Relaxed point defects in Lu5CuPd2 (I4/mcm)

Each is one defect in a periodic cell, named by the atoms that it adds and removes. Nearby atoms may have rearranged, and its site needn't be the most stable one. Unless it was free, the lattice is the bulk crystal's, which may come from another functional.

One interstitial H atom (Cu2HLu10Pd4), relaxed in r2SCAN with the lattice free:
17
Lattice="-7.4746 0 0 -7.4746 -7.4746 0.0001 18.6866 18.6866 6.535" pbc="T T T"
Lu -1.19 2.546 1.827
Lu 1.186 4.922 1.827
Lu -2.509 -1.233 1.908
Lu -4.969 1.227 1.908
Cu -3.739 3.734 3.214
Cu -0.002 7.471 3.214
H 3.735 7.471 3.214
Lu 2.505 6.241 4.52
Lu 4.965 8.701 4.52
Lu 8.66 10.021 4.601
Lu 6.285 12.396 4.601
Lu 3.735 11.209 6.481
Pd 8.482 12.218 6.511
Pd 12.219 13.937 6.452
Lu 7.473 14.946 6.481
Pd 10.2 15.955 6.452
Pd 13.938 17.674 6.51
